Relaxed structures from a DFT study of the surface groups on hydroxylated bixbyite Y2O3(111), with 3.1 bridging OH per nm²

They can include metastable forms, forms that only their symmetry keeps from distorting, and reference structures, such as a clean host or a free molecule. Many lattices were held, and may come from another functional. Learned potentials proposed many of the starting structures, and made any amorphous part.

A slab (12 H, 78 O and 48 Y atoms), relaxed in r2SCAN+rVV10 with the first 49 atoms held:
138
Lattice="14.9658 0 0 -7.4829 12.9608 0 0 0 21" pbc="T T F"
H -3.696 12.884 4.75
H -1.825 3.313 4.752
H 5.525 9.718 4.751
H 0.259 6.599 4.903
H -1.896 9.438 4.902
H 1.63 9.884 4.905
O -1.912 3.443 5.699
O 5.454 9.578 5.698
O -3.539 12.895 5.697
O 0.044 6.606 5.839
O -1.782 9.615 5.839
O 1.737 9.692 5.84
O 3.625 6.319 6.323
O -3.821 6.657 6.323
O 0.195 12.936 6.323
O 10.947 0.073 6.521
O 9.253 3.142 6.521
O 2.075 3.438 6.52
O 5.58 3.372 6.522
O 7.615 6.438 6.522
O 9.425 9.44 6.52
Y -1.958 5.545 6.835
Y 3.656 8.487 6.836
Y -1.699 11.879 6.835
Y 7.326 2.067 6.912
Y 9.509 5.306 6.912
Y 5.612 5.577 6.912
Y 3.739 2.058 6.989
Y 11.31 2.204 6.99
Y 7.398 8.688 6.99
Y -0.001 8.637 7.111
Y 1.765 5.472 7.176
Y -3.624 8.691 7.176
Y 1.857 11.748 7.177
Y 0.221 2.395 7.253
Y -5.519 11.567 7.255
Y 5.295 11.95 7.254
O 1.839 0.818 7.525
O 13.335 1.179 7.525
O 7.274 10.954 7.526
O 5.481 0.798 7.837
O 11.531 4.343 7.836
O 5.435 7.81 7.837
O -0.263 4.528 7.868
O 3.69 10.464 7.868
O -3.429 10.92 7.868
O -1.657 7.545 8.051
O 1.773 7.75 8.052
O -0.12 10.617 8.052
O 7.573 2.314 9.06
O 5.702 5.241 9.06
O 9.172 5.396 9.06
O 11.024 1.926 9.231
O 3.641 2.445 9.231
O 7.782 8.58 9.231
O 2.045 5.157 9.396
O -4.038 8.606 9.396
O 1.99 12.149 9.397
O 0.229 2.147 9.487
O -5.736 11.684 9.487
O 5.506 12.081 9.487
Y 2.101 0.946 9.865
Y 5.617 1.342 9.941
Y 13.093 1.342 9.865
Y 10.992 4.189 9.941
Y 5.839 7.42 9.941
Y 7.254 10.663 9.866
Y 0.004 4.321 10.076
Y 7.482 4.317 10.114
Y -3.741 10.791 10.076
Y 3.735 10.8 10.076
Y 9.129 1.215 10.242
Y 3.972 4.442 10.242
Y 9.346 7.295 10.242
Y 1.876 7.294 10.29
Y -2.103 7.684 10.289
Y 0.225 10.935 10.29
O -0.225 6.486 10.664
O 1.975 9.519 10.664
O -1.751 9.907 10.664
O 4.026 0.023 10.762
O 12.93 3.471 10.762
O 5.492 9.457 10.763
O 7.184 0.06 10.943
O 11.319 6.187 10.943
O 3.945 6.704 10.943
O 5.785 3.229 11.148
O 9.274 3.392 11.148
O 7.389 6.331 11.148
O 13.183 0.866 12.105
O 1.643 1.106 12.105
O 7.621 10.98 12.105
O 9.533 0.826 12.343
O 0.273 4.119 12.285
O 3.434 4.287 12.343
O 9.48 7.838 12.342
O -4.049 10.66 12.285
O 3.776 11.133 12.285
O 1.639 7.463 12.614
O -1.837 7.805 12.613
O 0.197 10.644 12.613
Y -0.206 6.239 12.905
Y 2.179 9.658 12.905
Y -1.974 10.015 12.905
Y -1.761 3.155 12.971
Y 5.627 9.853 12.972
Y -3.868 12.903 12.972
Y 7.483 12.958 13.043
Y 3.654 6.43 13.182
Y -3.739 6.576 13.182
Y 0.084 12.906 13.182
Y 11.318 0.144 13.33
Y 1.95 3.082 13.33
Y 9.355 3.051 13.301
Y 5.45 3.329 13.302
Y 7.643 6.571 13.302
Y 9.179 9.725 13.33
O -2.064 5.195 13.635
O 4.013 8.571 13.635
O -1.949 12.146 13.635
O 7.347 2.191 13.685
O 9.392 5.262 13.685
O 5.709 5.498 13.686
O 3.81 1.967 13.855
O 11.354 2.312 13.854
O 7.284 8.673 13.855
O -0.048 2.03 14.32
O 5.745 11.9 14.32
O -5.698 11.982 14.32
O 1.879 5.213 14.459
O -3.906 8.72 14.459
O 2.026 11.978 14.459
H -0.282 2.041 15.252
H 5.854 11.692 15.252
H -5.572 12.18 15.252
H 1.793 5.339 15.408
H -3.754 8.732 15.408
H 1.96 11.841 15.408

A slab (12 H, 78 O and 48 Y atoms), relaxed in rev-vdW-DF2 with the first 49 atoms held:
138
Lattice="14.9658 0 0 -7.4829 12.9608 0 0 0 21" pbc="T T F"
H -3.696 12.884 4.75
H -1.825 3.313 4.752
H 5.525 9.718 4.751
H 0.259 6.599 4.903
H -1.896 9.438 4.902
H 1.63 9.884 4.905
O -1.912 3.443 5.699
O 5.454 9.578 5.698
O -3.539 12.895 5.697
O 0.044 6.606 5.839
O -1.782 9.615 5.839
O 1.737 9.692 5.84
O 3.625 6.319 6.323
O -3.821 6.657 6.323
O 0.195 12.936 6.323
O 10.947 0.073 6.521
O 9.253 3.142 6.521
O 2.075 3.438 6.52
O 5.58 3.372 6.522
O 7.615 6.438 6.522
O 9.425 9.44 6.52
Y -1.958 5.545 6.835
Y 3.656 8.487 6.836
Y -1.699 11.879 6.835
Y 7.326 2.067 6.912
Y 9.509 5.306 6.912
Y 5.612 5.577 6.912
Y 3.739 2.058 6.989
Y 11.31 2.204 6.99
Y 7.398 8.688 6.99
Y -0.001 8.637 7.111
Y 1.765 5.472 7.176
Y -3.624 8.691 7.176
Y 1.857 11.748 7.177
Y 0.221 2.395 7.253
Y -5.519 11.567 7.255
Y 5.295 11.95 7.254
O 1.839 0.818 7.525
O 13.335 1.179 7.525
O 7.274 10.954 7.526
O 5.481 0.798 7.837
O 11.531 4.343 7.836
O 5.435 7.81 7.837
O -0.263 4.528 7.868
O 3.69 10.464 7.868
O -3.429 10.92 7.868
O -1.657 7.545 8.051
O 1.773 7.75 8.052
O -0.12 10.617 8.052
O 7.575 2.314 9.064
O 5.701 5.238 9.065
O 9.171 5.398 9.064
O 11.024 1.926 9.233
O 3.641 2.445 9.234
O 7.782 8.58 9.233
O 2.047 5.155 9.399
O -4.04 8.606 9.399
O 1.992 12.151 9.4
O 0.228 2.147 9.49
O -5.736 11.685 9.49
O 5.506 12.08 9.49
Y 2.101 0.946 9.871
Y 5.617 1.341 9.945
Y 13.093 1.342 9.871
Y 10.992 4.189 9.945
Y 5.838 7.42 9.945
Y 7.253 10.663 9.872
Y 0.005 4.32 10.081
Y 7.482 4.317 10.123
Y -3.742 10.791 10.081
Y 3.735 10.8 10.081
Y 9.131 1.215 10.253
Y 3.972 4.441 10.253
Y 1.877 7.292 10.295
Y 9.345 7.295 10.252
Y -2.105 7.684 10.294
Y 0.226 10.936 10.295
O -0.225 6.486 10.67
O 1.975 9.519 10.67
O -1.752 9.907 10.67
O 4.027 0.022 10.773
O 12.929 3.472 10.773
O 5.491 9.456 10.774
O 7.184 0.061 10.956
O 11.318 6.186 10.955
O 3.946 6.704 10.956
O 5.788 3.225 11.162
O 9.276 3.395 11.162
O 7.384 6.331 11.162
O 13.182 0.861 12.115
O 1.639 1.11 12.115
O 7.626 10.981 12.116
O 0.275 4.119 12.294
O -4.051 10.658 12.294
O 3.775 11.134 12.294
O 9.536 0.826 12.354
O 3.432 4.285 12.354
O 9.479 7.841 12.353
O 1.639 7.463 12.619
O -1.837 7.805 12.619
O 0.197 10.644 12.619
Y -0.207 6.239 12.914
Y 2.18 9.658 12.915
Y -1.975 10.015 12.914
Y -1.761 3.155 12.986
Y 5.627 9.853 12.986
Y -3.868 12.903 12.986
Y 7.482 12.957 13.062
Y 3.652 6.43 13.198
Y -3.738 6.578 13.198
Y 0.084 12.904 13.198
Y 9.356 3.053 13.319
Y 5.451 3.327 13.32
Y 7.641 6.572 13.32
Y 11.318 0.143 13.351
Y 1.95 3.082 13.351
Y 9.179 9.725 13.351
O 7.35 2.189 13.707
O -2.065 5.194 13.656
O 9.391 5.266 13.707
O 5.706 5.495 13.707
O 4.013 8.571 13.656
O -1.95 12.146 13.656
O 3.809 1.966 13.882
O 11.355 2.312 13.882
O 7.283 8.673 13.882
O -0.052 2.033 14.344
O 5.744 11.895 14.344
O -5.694 11.983 14.344
O 1.881 5.215 14.483
O -3.906 8.718 14.483
O 2.022 11.977 14.482
H -0.288 2.046 15.286
H 5.853 11.685 15.286
H -5.565 12.182 15.286
H 1.797 5.342 15.442
H -3.754 8.728 15.442
H 1.955 11.841 15.441

A slab (12 H, 78 O and 48 Y atoms), relaxed in PBEsol with the first 49 atoms held:
138
Lattice="14.9658 0 0 -7.4829 12.9608 0 0 0 21" pbc="T T F"
H -3.696 12.884 4.75
H -1.825 3.313 4.752
H 5.525 9.718 4.751
H 0.259 6.599 4.903
H -1.896 9.438 4.902
H 1.63 9.884 4.905
O -1.912 3.443 5.699
O 5.454 9.578 5.698
O -3.539 12.895 5.697
O 0.044 6.606 5.839
O -1.782 9.615 5.839
O 1.737 9.692 5.84
O 3.625 6.319 6.323
O -3.821 6.657 6.323
O 0.195 12.936 6.323
O 10.947 0.073 6.521
O 9.253 3.142 6.521
O 2.075 3.438 6.52
O 5.58 3.372 6.522
O 7.615 6.438 6.522
O 9.425 9.44 6.52
Y -1.958 5.545 6.835
Y 3.656 8.487 6.836
Y -1.699 11.879 6.835
Y 7.326 2.067 6.912
Y 9.509 5.306 6.912
Y 5.612 5.577 6.912
Y 3.739 2.058 6.989
Y 11.31 2.204 6.99
Y 7.398 8.688 6.99
Y -0.001 8.637 7.111
Y 1.765 5.472 7.176
Y -3.624 8.691 7.176
Y 1.857 11.748 7.177
Y 0.221 2.395 7.253
Y -5.519 11.567 7.255
Y 5.295 11.95 7.254
O 1.839 0.818 7.525
O 13.335 1.179 7.525
O 7.274 10.954 7.526
O 5.481 0.798 7.837
O 11.531 4.343 7.836
O 5.435 7.81 7.837
O -0.263 4.528 7.868
O 3.69 10.464 7.868
O -3.429 10.92 7.868
O -1.657 7.545 8.051
O 1.773 7.75 8.052
O -0.12 10.617 8.052
O 7.563 2.311 9.047
O 5.704 5.25 9.047
O 9.18 5.39 9.047
O 11.032 1.931 9.213
O 3.641 2.436 9.213
O 7.773 8.584 9.213
O 2.039 5.157 9.381
O -4.035 8.612 9.381
O 1.994 12.144 9.381
O 0.23 2.15 9.466
O -5.734 11.682 9.467
O 5.502 12.08 9.467
Y 2.105 0.942 9.842
Y 13.095 1.348 9.842
Y 7.248 10.662 9.842
Y 5.615 1.339 9.926
Y 10.995 4.189 9.926
Y 5.837 7.423 9.926
Y 0.006 4.317 10.06
Y 7.482 4.317 10.083
Y -3.745 10.792 10.06
Y 3.738 10.803 10.06
Y 9.128 1.217 10.206
Y 3.975 4.442 10.205
Y 9.344 7.292 10.205
Y 1.874 7.28 10.271
Y -2.114 7.692 10.271
Y 0.237 10.94 10.271
O -0.234 6.483 10.639
O 1.981 9.513 10.639
O -1.75 9.916 10.639
O 4.019 0.018 10.736
O 12.937 3.468 10.736
O 5.49 9.465 10.737
O 7.196 0.059 10.908
O 11.313 6.198 10.908
O 3.938 6.695 10.908
O 5.782 3.234 11.1
O 9.27 3.386 11.101
O 7.395 6.331 11.1
O 13.185 0.867 12.071
O 1.643 1.104 12.071
O 7.618 10.981 12.072
O 9.536 0.84 12.29
O 0.271 4.135 12.265
O 3.444 4.278 12.29
O 9.467 7.834 12.29
O -4.036 10.653 12.265
O 3.763 11.124 12.265
O 1.636 7.447 12.577
O -1.85 7.815 12.577
O 0.212 10.65 12.578
Y -0.232 6.247 12.846
Y 2.185 9.633 12.847
Y -1.956 10.033 12.847
Y -1.757 3.159 12.934
Y 5.622 9.856 12.934
Y -3.867 12.898 12.934
Y 7.482 12.958 13
Y 3.66 6.416 13.137
Y -3.755 6.578 13.136
Y 0.093 12.919 13.137
Y 9.353 3.051 13.242
Y 5.45 3.331 13.242
Y 7.644 6.57 13.242
Y 11.311 0.158 13.28
Y 1.966 3.081 13.28
Y 9.17 9.713 13.28
O 7.35 2.198 13.618
O -2.077 5.2 13.571
O 9.384 5.262 13.618
O 5.713 5.492 13.617
O 4.014 8.558 13.572
O -1.939 12.155 13.572
O 3.819 1.967 13.791
O 11.35 2.32 13.791
O 7.278 8.665 13.791
O -0.043 2.034 14.261
O 5.739 11.903 14.261
O -5.698 11.976 14.261
O 1.981 5.176 14.426
O -3.988 8.653 14.425
O 2.006 12.084 14.425
H -0.266 2.046 15.206
H 5.84 11.704 15.207
H -5.577 12.163 15.206
H 1.888 5.309 15.382
H -3.827 8.666 15.382
H 1.937 11.937 15.382
